Relaxed point defects in Cu2ZnSiS4 (Pc)

Each is one defect in a periodic cell, named by the atoms that it adds and removes. Nearby atoms may have rearranged, and its site needn't be the most stable one. Unless it was free, the lattice is the bulk crystal's, which may come from another functional.

Si in place of one Zn atom (Cu16S32Si9Zn7, charge +2), relaxed in r2SCAN+rVV10:
64
Lattice="-6.0924 6.3426 7.3371 6.0924 6.3426 -7.3371 -6.0949 6.3426 -7.3427" pbc="T T T"
S 0.764 11.773 -11.054
S -2.086 13.845 -10.995
Cu -3.082 8.447 -9.166
S 0.742 8.397 -9.249
Cu 3.01 8.429 -9.182
S -2.332 10.598 -9.157
Zn 0.007 10.603 -9.189
Cu -3.07 14.795 -9.15
S 3.842 7.25 -7.392
Si -3.074 11.575 -7.431
S -2.284 13.545 -7.354
Cu -6.073 7.337 -7.342
S -2.316 7.328 -7.289
Cu -0.016 7.345 -7.328
S -5.189 11.568 -7.344
S 0.922 11.56 -7.307
S -5.189 17.918 -7.295
Zn 3.085 8.422 -5.569
S -2.326 10.488 -5.589
Si -3.015 8.408 -5.525
S 0.751 8.448 -5.464
Cu -6.098 10.572 -5.526
Cu -0.047 10.575 -5.487
Zn -3.074 14.735 -5.507
Cu -6.159 16.923 -5.495
S -5.221 8.422 -5.445
S -5.393 14.771 -5.446
Cu -3.065 5.413 -3.679
Cu 3.032 5.421 -3.691
S 0.747 5.454 -3.722
S -2.172 7.529 -3.735
Si 0.095 7.466 -3.709
S -5.331 11.763 -3.723
S 0.761 11.774 -3.717
Si -6.082 13.771 -3.682
S -2.13 13.754 -3.651
Si -6.048 7.414 -3.608
Cu -3.062 11.683 -3.645
S -8.222 13.783 -3.631
S 0.747 2.067 -1.923
Zn -0.028 4.258 -1.883
S -5.348 8.414 -1.873
S 0.737 8.414 -1.913
Zn -6.095 10.631 -1.855
Zn -0.008 10.63 -1.863
S -2.348 4.264 -1.806
Cu -3.098 8.431 -1.84
S -2.329 10.586 -1.76
S -8.432 10.647 -1.744
S -2.284 7.244 -0.063
Si -3.025 5.24 -0.02
Cu -6.105 7.296 0.024
Cu -0.015 7.317 0.002
Si -9.164 11.543 0.041
S -5.173 11.597 0.019
Si -3.026 11.595 0.001
S -2.264 4.275 1.748
Zn -3.049 8.397 1.812
S -8.385 10.616 1.784
Cu -6.119 10.597 1.824
S -2.319 10.622 1.772
S -5.381 8.436 1.891
Si -6.08 7.433 3.645
Cu -3.061 5.36 3.651

Si in place of one Zn atom (Cu16S32Si9Zn7, charge +1, atomic moments summing to 0.6 μB), loosely relaxed in r2SCAN+rVV10:
64
Lattice="-6.0924 6.3426 7.3371 6.0924 6.3426 -7.3371 -6.0949 6.3426 -7.3427" pbc="T T T"
S 0.746 11.767 -11.043
S -2.158 13.776 -10.984
S 0.756 8.408 -9.253
Cu 3.019 8.463 -9.155
Zn 0 10.605 -9.188
Cu -3.14 14.743 -9.174
Cu -3.064 8.408 -9.134
S -2.333 10.576 -9.084
S -2.229 7.158 -7.39
S 3.838 7.239 -7.385
S -2.288 13.591 -7.38
Cu -6.069 7.325 -7.318
Cu 0.031 7.31 -7.349
S -5.16 11.559 -7.303
Si -3.028 11.599 -7.344
S 0.935 11.576 -7.318
S -5.167 17.901 -7.31
Si -3.046 8.53 -5.714
Zn 3.073 8.414 -5.55
S 0.734 8.458 -5.479
Cu -6.106 10.558 -5.496
Cu 0.008 10.623 -5.48
S -2.241 10.718 -5.496
Zn -3.053 14.732 -5.51
Cu -6.142 16.923 -5.498
S -5.331 8.396 -5.385
S -5.379 14.767 -5.448
S -2.215 7.571 -3.843
Cu -3.076 5.441 -3.711
S 0.719 5.465 -3.72
Si 0.014 7.473 -3.739
Cu -9.133 11.706 -3.68
S -5.33 11.778 -3.708
S 0.785 11.792 -3.685
Si -6.074 13.781 -3.682
Cu 3.004 5.347 -3.647
Si -6.113 7.405 -3.617
Cu -3.065 11.757 -3.592
S -8.213 13.792 -3.642
S -2.107 13.816 -3.623
S 0.764 2.075 -1.891
Zn -0.002 4.276 -1.856
S -5.366 8.402 -1.885
Cu -3.105 8.416 -1.902
S 0.685 8.394 -1.931
Zn -6.1 10.617 -1.859
Zn -0.01 10.622 -1.858
S -2.334 4.293 -1.815
S -8.435 10.547 -1.792
S -2.332 10.579 -1.756
S -2.285 7.257 -0.084
Si -3.018 5.251 -0.027
Cu -6.11 7.308 0.022
Cu -0.014 7.297 0.011
Si -9.127 11.497 -0.013
S -5.161 11.561 0.029
Si -3.021 11.58 0.008
S -2.275 4.279 1.743
Zn -3.043 8.391 1.8
S -8.389 10.597 1.772
Cu -6.127 10.582 1.839
S -2.309 10.611 1.781
S -5.372 8.427 1.905
Si -6.06 7.448 3.675

Zn in place of one Cu atom (Cu39S80Si20Zn21, charge +1), relaxed in r2SCAN+rVV10:
160
Lattice="0.0025 0 14.6798 -12.186 6.3426 7.3344 -6.0924 -12.6852 7.3371" pbc="T T T"
S -2.113 1.088 3.645
Cu -3.061 -1 3.659
S -5.343 -4.275 5.43
S -5.372 2.077 5.427
Cu -3.081 -4.261 5.509
Zn -6.116 -2.083 5.474
S -2.33 -2.093 5.558
S -8.424 4.248 5.563
Cu -6.09 -11.709 7.332
Cu -6.093 -5.364 7.341
Si -9.121 -1.101 7.327
Si -3.04 -1.139 7.329
S -8.37 0.906 7.299
S -5.163 -7.45 7.362
S -5.172 -1.11 7.355
S -2.267 0.895 7.351
Cu -6.104 0.974 7.363
S -11.258 5.232 7.358
Zn -9.163 -10.6 9.089
S -8.388 -8.414 9.093
Zn -9.146 -4.274 9.138
Zn -3.049 -4.285 9.146
S -8.396 -2.069 9.099
S -2.297 -2.065 9.101
S -8.399 4.273 9.105
S -5.375 -10.591 9.232
Cu -6.128 -8.43 9.171
S -5.377 -4.242 9.232
Cu -6.138 -2.084 9.177
S -11.468 2.094 9.231
Zn -9.143 2.064 9.152
S -5.387 2.102 9.238
Cu -12.224 4.253 9.17
Si -6.028 -11.587 10.999
Cu -9.146 -7.308 10.976
S -11.415 -7.245 10.957
S -5.318 -7.241 10.951
Si -12.163 -5.233 10.995
S -8.211 -5.23 11.029
Si -6.068 -5.235 10.999
Cu -9.15 -0.979 11.006
Cu -3.06 -0.982 11.012
S -11.419 -0.906 10.961
S -5.329 -0.905 10.965
S -14.305 1.11 11.028
Si -12.163 1.097 10.996
S -8.215 1.106 11.037
Si -6.078 1.095 11.008
S -2.116 1.098 11.039
S -11.422 5.433 10.963
Zn -9.139 -10.615 12.847
S -5.347 -10.613 12.777
Zn -12.207 -8.351 12.811
Zn -6.034 -8.39 12.804
Cu -15.269 -4.255 12.841
S -11.438 -4.271 12.768
Cu -9.177 -4.255 12.844
S -5.344 -4.272 12.772
Zn -12.193 -2.059 12.811
Zn -6.102 -2.065 12.814
S -11.437 2.066 12.768
S -5.343 2.073 12.769
Zn -12.181 4.267 12.82
S -8.402 -8.398 12.898
Cu -3.082 -4.26 12.853
S -14.518 -2.093 12.899
S -8.426 -2.094 12.9
S -2.332 -2.097 12.904
Cu -9.176 2.086 12.851
S -8.428 4.249 12.904
S -14.463 -5.438 14.628
S -8.365 -5.44 14.63
S -14.458 0.907 14.632
S -8.371 0.906 14.639
S -2.268 0.9 14.633
Cu -6.076 -11.704 14.683
S -11.261 -7.456 14.714
S -5.162 -7.451 14.708
Si -15.211 -7.44 14.67
Si -9.128 -7.424 14.702
Cu -12.192 -5.362 14.675
Cu -6.091 -5.364 14.68
Si -15.207 -1.097 14.665
S -11.259 -1.111 14.698
Si -9.12 -1.099 14.665
S -5.166 -1.108 14.699
Si -3.027 -1.104 14.667
Cu -12.186 0.976 14.677
Cu -6.102 0.975 14.665
S -11.262 5.233 14.7
S -8.384 -8.407 16.449
S -14.484 -2.068 16.437
S -8.392 -2.068 16.437
S -2.296 -2.075 16.438
S -8.396 4.274 16.442
Zn -9.169 -10.593 16.548
Cu -12.237 -8.422 16.531
Cu -6.122 -8.427 16.523
Zn -15.222 -4.274 16.477
Zn -9.143 -4.272 16.486
Zn -3.047 -4.285 16.487
Cu -12.223 -2.088 16.512
Cu -6.133 -2.091 16.508
Zn -9.144 2.067 16.484
Cu -12.222 4.257 16.518
S -5.374 -10.587 16.576
S -11.469 -4.25 16.567
S -5.374 -4.248 16.571
S -11.47 2.096 16.57
S -5.385 2.1 16.562
Si -6.062 -11.586 18.343
Cu -15.238 -7.317 18.347
S -11.417 -7.246 18.311
S -5.32 -7.247 18.308
Si -12.161 -5.241 18.338
Si -6.067 -5.245 18.337
Cu -15.23 -0.973 18.342
Cu -9.149 -0.975 18.342
S -11.418 -0.903 18.299
S -5.323 -0.917 18.304
Si -12.161 1.101 18.337
Si -6.075 1.075 18.303
S -11.417 5.437 18.306
Cu -9.146 -7.31 18.357
S -14.305 -5.232 18.367
S -8.208 -5.229 18.368
S -14.303 1.115 18.368
S -8.203 1.11 18.376
S -5.343 -10.609 20.11
S -11.439 -4.268 20.107
Zn -12.191 -2.059 20.149
S -11.432 2.072 20.107
Cu -9.175 -10.6 20.186
Zn -12.194 -8.404 20.16
S -8.424 -8.438 20.241
Zn -6.097 -8.399 20.158
Cu -15.262 -4.256 20.186
Cu -9.177 -4.259 20.185
S -14.519 -2.092 20.238
S -8.431 -2.093 20.237
Cu -9.172 2.085 20.191
Zn -12.192 4.276 20.154
Si -15.209 -7.44 22.007
S -11.257 -7.447 22.041
Si -9.117 -7.434 22
S -14.464 -5.436 21.975
Cu -12.191 -5.36 22.014
S -8.364 -5.435 21.973
Si -15.201 -1.098 22.008
S -11.258 -1.105 22.037
S -14.458 0.906 21.973
Cu -12.186 0.982 22.015
Zn -15.228 -4.274 23.826
S -14.484 -2.068 23.78
Cu -12.231 -8.421 23.85
S -11.47 -4.244 23.907
Cu -12.223 -2.083 23.851
Cu -15.238 -7.317 25.685
S -14.3 -5.234 25.709
Cu -15.234 -0.975 25.687

Cu in place of one Zn atom (Cu41S80Si20Zn19, charge -1), relaxed in r2SCAN+rVV10:
160
Lattice="0.0025 0 14.6798 -12.186 6.3426 7.3344 -6.0924 -12.6852 7.3371" pbc="T T T"
Cu -3.055 -0.978 3.668
S -2.128 1.106 3.699
S -5.349 -4.27 5.431
S -5.348 2.073 5.429
Cu -3.086 -4.259 5.511
Zn -6.103 -2.063 5.471
S -2.334 -2.094 5.566
S -8.429 4.243 5.562
Cu -6.094 -5.368 7.345
Si -9.123 -1.099 7.326
Si -3.026 -1.1 7.331
S -8.377 0.904 7.297
S -2.281 0.905 7.303
Cu -6.103 0.979 7.334
Cu -6.097 -11.705 7.37
S -5.161 -7.448 7.374
S -5.169 -1.109 7.36
S -11.256 5.235 7.358
S -8.398 -8.409 9.103
Zn -9.147 -4.281 9.142
Zn -3.045 -4.287 9.14
S -8.399 -2.071 9.098
S -2.304 -2.071 9.104
Zn -9.142 2.084 9.144
S -8.397 4.277 9.097
Zn -9.137 -10.621 9.155
S -5.357 -10.586 9.231
Cu -6.133 -8.451 9.179
S -5.377 -4.243 9.237
Cu -6.137 -2.084 9.176
S -11.473 2.094 9.231
S -5.38 2.094 9.231
Cu -12.219 4.265 9.177
Si -6.066 -11.565 10.963
Cu -9.149 -7.317 11.01
S -11.423 -7.247 10.968
S -5.326 -7.247 10.963
Si -12.168 -5.241 11.002
S -8.213 -5.23 11.031
Si -6.069 -5.248 11
Cu -9.154 -0.976 11.005
Cu -3.056 -0.976 11.01
S -11.426 -0.908 10.969
S -5.328 -0.902 10.965
S -14.309 1.109 11.026
Si -12.166 1.1 10.997
S -8.216 1.11 11.029
Si -6.075 1.103 10.999
S -11.417 5.446 10.963
Cu -9.177 -10.599 12.847
S -5.345 -10.621 12.763
Zn -12.204 -8.401 12.823
Zn -6.091 -8.422 12.805
S -11.44 -4.275 12.773
S -5.346 -4.271 12.771
Zn -12.21 -2.072 12.823
Zn -6.102 -2.065 12.812
S -11.441 2.075 12.766
Cu -9.177 2.092 12.848
S -5.349 2.074 12.768
Zn -12.188 4.294 12.801
S -8.425 -8.435 12.903
Cu -15.269 -4.276 12.878
Cu -9.179 -4.261 12.851
Cu -3.081 -4.257 12.851
S -14.527 -2.098 12.907
S -8.428 -2.094 12.899
S -2.33 -2.092 12.905
S -8.429 4.255 12.899
S -8.369 -5.436 14.643
S -14.469 0.905 14.628
S -8.373 0.905 14.636
S -2.281 0.906 14.641
Cu -6.096 -11.704 14.669
S -11.258 -7.45 14.703
S -5.167 -7.455 14.697
Si -15.196 -7.398 14.663
Si -9.12 -7.441 14.669
S -14.481 -5.419 14.679
Cu -12.222 -5.372 14.68
Cu -6.096 -5.366 14.682
Si -15.195 -1.122 14.706
S -11.26 -1.107 14.7
Si -9.123 -1.1 14.667
S -5.168 -1.112 14.699
Si -3.024 -1.096 14.67
Cu -12.197 0.979 14.675
Cu -6.099 0.976 14.673
S -11.262 5.232 14.701
S -8.392 -8.411 16.442
S -14.501 -2.116 16.437
S -8.395 -2.075 16.435
S -2.298 -2.07 16.44
S -8.396 4.276 16.441
Zn -9.142 -10.619 16.492
Cu -12.231 -8.425 16.52
Cu -6.129 -8.429 16.518
Cu -15.276 -4.275 16.488
Zn -9.169 -4.282 16.492
Zn -3.047 -4.276 16.485
Cu -12.249 -2.088 16.504
Cu -6.135 -2.086 16.516
Zn -9.143 2.069 16.487
Cu -12.228 4.258 16.517
S -5.376 -10.593 16.572
S -11.476 -4.251 16.573
S -5.376 -4.248 16.575
S -11.472 2.095 16.57
S -5.38 2.094 16.571
Si -6.066 -11.581 18.347
Cu -15.232 -7.289 18.336
S -5.328 -7.25 18.314
S -11.414 -7.246 18.306
S -14.312 -5.21 18.33
Si -12.206 -5.245 18.338
Si -6.071 -5.246 18.342
Cu -15.235 -0.989 18.306
Cu -9.153 -0.979 18.341
S -11.422 -0.907 18.295
S -5.326 -0.904 18.305
Si -12.167 1.096 18.337
Si -6.071 1.102 18.339
S -11.418 5.44 18.304
S -8.212 -11.576 18.374
Cu -9.147 -7.319 18.352
S -8.211 -5.233 18.372
S -14.307 1.107 18.369
S -8.213 1.105 18.369
S -5.346 -10.619 20.117
Zn -12.196 -8.395 20.146
S -11.436 -4.272 20.107
Zn -12.197 -2.075 20.141
S -11.439 2.071 20.105
Cu -9.178 -10.599 20.188
S -8.422 -8.436 20.247
Zn -6.089 -8.408 20.182
Cu -15.26 -4.265 20.158
Cu -9.178 -4.258 20.188
S -14.523 -2.092 20.232
S -8.426 -2.093 20.239
Cu -9.176 2.085 20.186
Zn -12.183 4.288 20.163
Si -15.211 -7.439 22.003
S -11.262 -7.449 22.04
Si -9.12 -7.442 22.013
S -14.468 -5.435 21.969
Cu -12.195 -5.359 22.012
S -8.367 -5.438 21.976
Si -15.21 -1.104 21.999
S -11.261 -1.111 22.033
S -14.463 0.903 21.973
Cu -12.19 0.979 22.014
Zn -15.231 -4.283 23.824
S -14.489 -2.069 23.777
Cu -12.227 -8.427 23.857
S -11.471 -4.248 23.91
Cu -12.226 -2.085 23.853
Cu -15.236 -7.315 25.69
S -14.304 -5.227 25.716
Cu -15.239 -0.981 25.695

One Cu vacancy (Cu39S80Si20Zn20, charge -1), relaxed in r2SCAN+rVV10:
159
Lattice="0.0025 0 14.6798 -12.186 6.3426 7.3344 -6.0924 -12.6852 7.3371" pbc="T T T"
Cu -3.041 -0.967 3.664
S -5.35 -4.272 5.43
S -5.349 2.078 5.429
Cu -3.085 -4.261 5.511
Zn -6.1 -2.061 5.468
S -2.336 -2.096 5.565
S -8.432 4.253 5.562
Cu -6.095 -5.374 7.34
Si -9.122 -1.093 7.326
Si -3.028 -1.1 7.33
S -8.378 0.91 7.296
S -2.285 0.903 7.299
Cu -6.104 0.981 7.333
S -5.171 -7.462 7.357
S -5.172 -1.109 7.359
S -11.263 5.327 7.365
Zn -9.104 -10.669 9.099
S -8.396 -8.424 9.098
Zn -9.144 -4.282 9.139
Zn -3.049 -4.277 9.146
S -8.399 -2.07 9.097
S -2.306 -2.069 9.103
Cu -12.218 4.287 9.137
S -8.397 4.274 9.098
S -5.407 -10.621 9.234
Cu -6.124 -8.464 9.179
S -5.38 -4.248 9.233
Cu -6.135 -2.085 9.178
S -11.477 2.113 9.23
Zn -9.147 2.078 9.15
S -5.379 2.098 9.229
S -8.21 -11.563 11.041
Si -6.06 -11.564 10.992
Cu -9.148 -7.324 11
S -5.332 -7.252 10.962
S -11.422 -7.249 10.967
Si -12.171 -5.245 10.996
S -8.214 -5.234 11.029
Si -6.07 -5.248 11
Cu -9.151 -0.974 11.004
Cu -3.042 -0.964 11.016
S -11.424 -0.9 10.961
S -5.321 -0.9 10.962
S -14.308 1.108 11.023
Si -12.166 1.109 10.991
S -8.21 1.109 11.031
Si -6.066 1.105 11
S -11.425 5.443 10.967
Cu -9.179 -10.594 12.848
S -5.351 -10.618 12.794
Zn -12.207 -8.401 12.822
Zn -6.095 -8.414 12.818
Cu -15.304 -4.269 12.848
S -11.441 -4.27 12.766
Cu -9.178 -4.255 12.844
S -5.346 -4.268 12.766
Cu -3.079 -4.243 12.85
Zn -12.203 -2.064 12.81
Zn -6.092 -2.056 12.814
S -11.444 2.074 12.767
Cu -9.179 2.086 12.846
S -5.337 2.07 12.769
Zn -12.191 4.292 12.804
S -8.426 -8.431 12.904
S -14.524 -2.102 12.9
S -8.424 -2.091 12.9
S -2.325 -2.088 12.907
S -8.425 4.249 12.902
S -14.465 -5.442 14.639
S -8.37 -5.431 14.636
S -14.47 0.899 14.634
S -8.374 0.908 14.637
S -2.198 0.875 14.639
Cu -6.106 -11.72 14.674
Si -15.257 -7.44 14.666
S -11.258 -7.447 14.701
Si -9.118 -7.438 14.669
S -5.165 -7.441 14.7
Cu -12.203 -5.364 14.677
Cu -6.097 -5.354 14.679
Si -15.219 -1.11 14.669
S -11.261 -1.111 14.697
Si -9.119 -1.096 14.667
S -5.17 -1.115 14.701
Si -3.014 -1.059 14.667
Cu -12.197 0.976 14.674
Cu -6.097 0.974 14.674
S -11.257 5.226 14.701
S -8.392 -8.408 16.439
S -14.494 -2.086 16.435
S -8.395 -2.068 16.439
S -2.301 -2.065 16.438
S -8.389 4.273 16.441
Zn -9.138 -10.622 16.493
S -5.382 -10.595 16.544
Cu -12.232 -8.425 16.514
Cu -6.128 -8.429 16.514
Zn -15.302 -4.3 16.478
Zn -9.146 -4.276 16.485
Zn -3.047 -4.259 16.485
Cu -12.233 -2.084 16.515
Cu -6.132 -2.082 16.52
Zn -9.143 2.069 16.49
Cu -12.231 4.26 16.517
S -11.472 -4.246 16.57
S -5.38 -4.245 16.579
S -11.474 2.096 16.567
S -5.362 2.089 16.568
Si -6.055 -11.564 18.344
Cu -15.247 -7.319 18.343
S -5.329 -7.253 18.312
S -11.421 -7.246 18.306
Si -6.069 -5.252 18.341
Si -12.173 -5.243 18.335
Cu -15.244 -0.98 18.336
Cu -9.151 -0.971 18.345
S -11.423 -0.896 18.303
S -5.318 -0.9 18.307
Si -12.165 1.114 18.343
Si -6.062 1.106 18.332
S -11.426 5.443 18.296
S -8.207 -11.562 18.366
Cu -9.147 -7.323 18.355
S -14.308 -5.23 18.368
S -8.212 -5.234 18.369
S -14.307 1.108 18.369
S -8.206 1.11 18.37
S -5.365 -10.648 20.106
S -11.441 -4.266 20.105
Zn -12.195 -2.058 20.149
S -11.443 2.096 20.105
Cu -9.158 -10.635 20.23
Zn -6.084 -8.471 20.151
Zn -12.19 -8.41 20.159
S -8.426 -8.447 20.243
Cu -15.274 -4.257 20.185
Cu -9.177 -4.259 20.187
S -14.521 -2.091 20.239
S -8.428 -2.092 20.24
Cu -9.18 2.091 20.182
Zn -12.172 4.339 20.201
S -11.255 -7.451 22.039
Si -9.108 -7.454 22.009
Si -15.21 -7.443 22.007
S -14.46 -5.439 21.975
Cu -12.187 -5.365 22.014
S -8.367 -5.441 21.974
Si -15.21 -1.093 22.006
S -11.261 -1.1 22.036
S -14.464 0.91 21.972
Cu -12.189 0.994 22.012
Zn -15.248 -4.28 23.823
S -14.487 -2.07 23.775
Cu -12.216 -8.437 23.853
S -11.47 -4.247 23.909
Cu -12.225 -2.084 23.85
Cu -15.249 -7.316 25.685
S -14.305 -5.228 25.71
Cu -15.242 -0.979 25.688
